Relaxed surfaces of RbAgF3 (Pm-3m)

Miller indices refer to the conventional cell with roughly a = 4.4 Å. A slab's termination, or an adsorbate's site, needn't be the most stable one. Unless it was free, the lattice is the bulk crystal's, which may come from another functional.

A (110) slab (5 Ag, 15 F and 5 Rb atoms), relaxed in r2SCAN:
25
Lattice="4.3502 0 0 0 6.1521 0 0 0 31.2801" pbc="T T F"
F 0 4.725 8.27
Ag 0 3.067 9.417
F 2.175 2.986 9.464
Rb 2.175 5.979 9.492
F 0 1.488 10.731
F 0 4.612 11.211
Ag 0 0.065 12.557
F 2.175 0.096 12.562
Rb 2.175 3.14 12.556
F 0 1.572 14.037
F 0 4.629 14.159
F 2.175 3.016 15.64
Ag 0 3.056 15.64
Rb 2.175 6.11 15.64
F 0 4.629 17.121
F 0 1.572 17.244
Ag 0 0.065 18.723
F 2.175 0.096 18.718
Rb 2.175 3.14 18.725
F 0 4.612 20.069
F 0 1.488 20.549
F 2.175 2.986 21.817
Rb 2.175 5.979 21.789
Ag 0 3.067 21.863
F 0 4.725 23.01

A (110) slab (5 Ag, 15 F and 5 Rb atoms), relaxed in r2SCAN with the first 10 atoms held:
25
Lattice="4.3502 0 0 0 6.1521 0 0 0 29.7421" pbc="T T F"
Ag 0 0 12.564
F 2.175 0 12.564
Rb 2.175 3.076 12.564
F 0 1.538 14.102
F 0 4.614 14.102
Rb 2.175 0 15.64
Ag 0 3.076 15.64
F 2.175 3.076 15.64
F 0 1.538 17.178
F 0 4.614 17.178
F 0 1.623 8.293
F 0 4.529 8.293
Rb 2.175 0 8.909
Ag 0 3.076 9.634
F 2.175 3.076 9.748
F 0 1.633 11.08
F 0 4.519 11.08
Ag 0 0 18.723
F 2.175 0 18.695
Rb 2.175 3.076 18.713
F 0 1.48 20.389
F 0 4.672 20.389
Rb 2.175 0 21.477
Ag 0 3.076 22.073
F 2.175 3.076 22.333

A (100) slab (4 Ag, 12 F and 4 Rb atoms), relaxed in r2SCAN with the first 10 atoms held:
20
Lattice="4.3502 0 0 0 4.3502 0 0 0 31.1255" pbc="T T F"
Ag 0 0 12.3
F 2.175 0 12.3
F 0 2.175 12.3
F 0 0 14.475
Rb 2.175 2.175 14.475
Ag 0 0 16.65
F 2.175 0 16.65
F 0 2.175 16.65
F 0 0 18.825
Rb 2.175 2.175 18.825
Ag 0 0 7.878
F 2.175 0 7.962
F 0 2.175 7.962
Rb 2.175 2.175 9.973
F 0 0 10.193
Ag 0 0 20.998
F 2.175 0 20.967
F 0 2.175 20.967
Rb 2.175 2.175 22.937
F 0 0 23.175

A (210) slab (12 Ag, 36 F and 12 Rb atoms), relaxed in r2SCAN:
60
Lattice="8.7003 0 0 0 9.7272 0 0 0 27.5727" pbc="T T F"
F 0.055 3.906 8.156
Rb 2.157 8.569 8.271
F 2.222 1.861 8.749
Ag 4.404 1.919 8.878
Ag 0.033 2.04 8.852
F 6.556 2.088 8.918
F 4.064 6.646 9.097
F 0.152 6.826 9.154
F 0.079 0.196 9.708
Rb 6.664 4.999 9.828
F 4.235 9.632 9.885
Rb 2.047 4.851 10.001
F 4.341 3.117 10.78
Ag 4.344 7.757 10.858
Ag 8.675 7.858 10.908
F 0.008 2.945 11.047
F 6.626 7.769 10.956
F 2.036 7.916 11.015
Rb 6.527 1.049 11.69
Rb 2.172 1.078 11.793
F 4.359 5.961 11.967
F 0.002 5.791 12.062
F 4.407 8.797 12.696
F 8.629 8.856 12.706
Ag 4.352 3.917 12.838
F 2.262 3.902 12.885
F 6.441 3.914 12.942
Ag 0.002 3.896 12.955
F 4.358 1.873 13.693
Rb 2.177 6.81 13.795
Rb 6.527 6.808 13.778
F 0.008 2.018 13.88
F 2.091 9.704 14.63
Ag 4.353 9.722 14.618
Ag 0.002 9.701 14.735
F 6.613 9.717 14.688
F 0.057 4.821 14.876
F 4.279 4.762 14.866
F 4.352 7.827 15.511
F 0.009 7.657 15.606
Rb 6.523 2.812 15.78
Rb 2.176 2.841 15.883
F 4.358 0.946 16.525
F 6.387 5.702 16.558
F 2.276 5.849 16.617
Ag 4.325 5.76 16.664
Ag 8.694 5.861 16.715
F 8.691 0.774 16.792
Rb 6.397 8.767 17.572
F 8.585 3.986 17.688
Rb 2.314 8.619 17.745
F 4.429 3.695 17.865
F 4.503 6.792 18.419
F 8.414 6.973 18.476
F 2.206 1.803 18.655
Ag 4.383 1.851 18.721
Ag 0.054 1.972 18.695
F 6.572 2.03 18.823
Rb 6.507 5.049 19.302
F 4.405 9.712 19.417

A (310) slab (16 Ag, 48 F and 16 Rb atoms), relaxed in r2SCAN with the first 24 atoms held:
80
Lattice="8.7003 0 0 0 13.7564 0 0 0 26.9051" pbc="T T F"
F 0 2.063 12.077
F 4.35 2.063 12.077
F 0 8.942 12.077
F 4.35 8.942 12.077
Rb 2.175 0 12.765
Rb 6.525 0 12.765
Ag 0 6.878 12.765
F 2.175 6.878 12.765
Ag 4.35 6.878 12.765
F 6.525 6.878 12.765
F 0 4.815 13.453
F 4.35 4.815 13.453
F 0 11.693 13.453
F 4.35 11.693 13.453
Ag 0 2.751 14.14
F 2.175 2.751 14.14
Ag 4.35 2.751 14.14
F 6.525 2.751 14.14
Rb 2.175 9.629 14.14
Rb 6.525 9.629 14.14
F 0 0.688 14.828
F 4.35 0.688 14.828
F 0 7.566 14.828
F 4.35 7.566 14.828
F 0 7.37 8.126
F 0 0.307 8.225
Ag 0 5.432 8.626
Ag 4.35 5.382 8.614
F 2.176 5.482 8.671
F 6.524 5.482 8.671
Rb 2.03 12.31 8.873
Rb 6.671 12.31 8.873
F 4.35 10.4 9.299
F 4.35 3.297 9.374
F 0 3.523 9.359
F 0 10.409 9.404
Ag 4.35 1.331 9.912
F 2.272 1.267 10.015
F 6.428 1.267 10.015
Ag 0 1.378 10.014
Rb 2.068 8.244 9.976
Rb 6.633 8.244 9.976
F 4.35 13.114 10.517
F 4.35 6.331 10.64
F 0 6.191 10.817
F 0 13.069 10.894
Rb 2.197 4.107 11.328
Rb 6.503 4.107 11.328
F 2.234 11.036 11.449
Ag 4.35 11.016 11.366
F 6.466 11.036 11.449
Ag 0 10.996 11.451
Ag 0 12.37 15.539
F 2.116 12.35 15.456
Ag 4.35 12.389 15.454
F 6.584 12.35 15.456
Rb 2.153 5.522 15.577
Rb 6.548 5.522 15.577
F 4.35 10.317 16.011
F 4.35 3.439 16.088
F 0 3.298 16.265
F 0 10.272 16.388
Rb 2.283 1.386 16.929
Rb 6.418 1.386 16.929
Ag 4.35 8.251 16.891
F 2.078 8.363 16.89
F 6.622 8.363 16.89
Ag 0 8.298 16.993
F 4.35 6.107 17.546
F 0 6.333 17.531
F 4.35 12.977 17.501
F 0 12.986 17.606
Rb 2.321 11.076 18.032
Rb 6.38 11.076 18.032
F 2.174 4.147 18.234
F 6.526 4.147 18.234
Ag 0 4.247 18.291
Ag 4.35 4.198 18.279
F 4.35 9.323 18.68
F 4.35 2.26 18.779
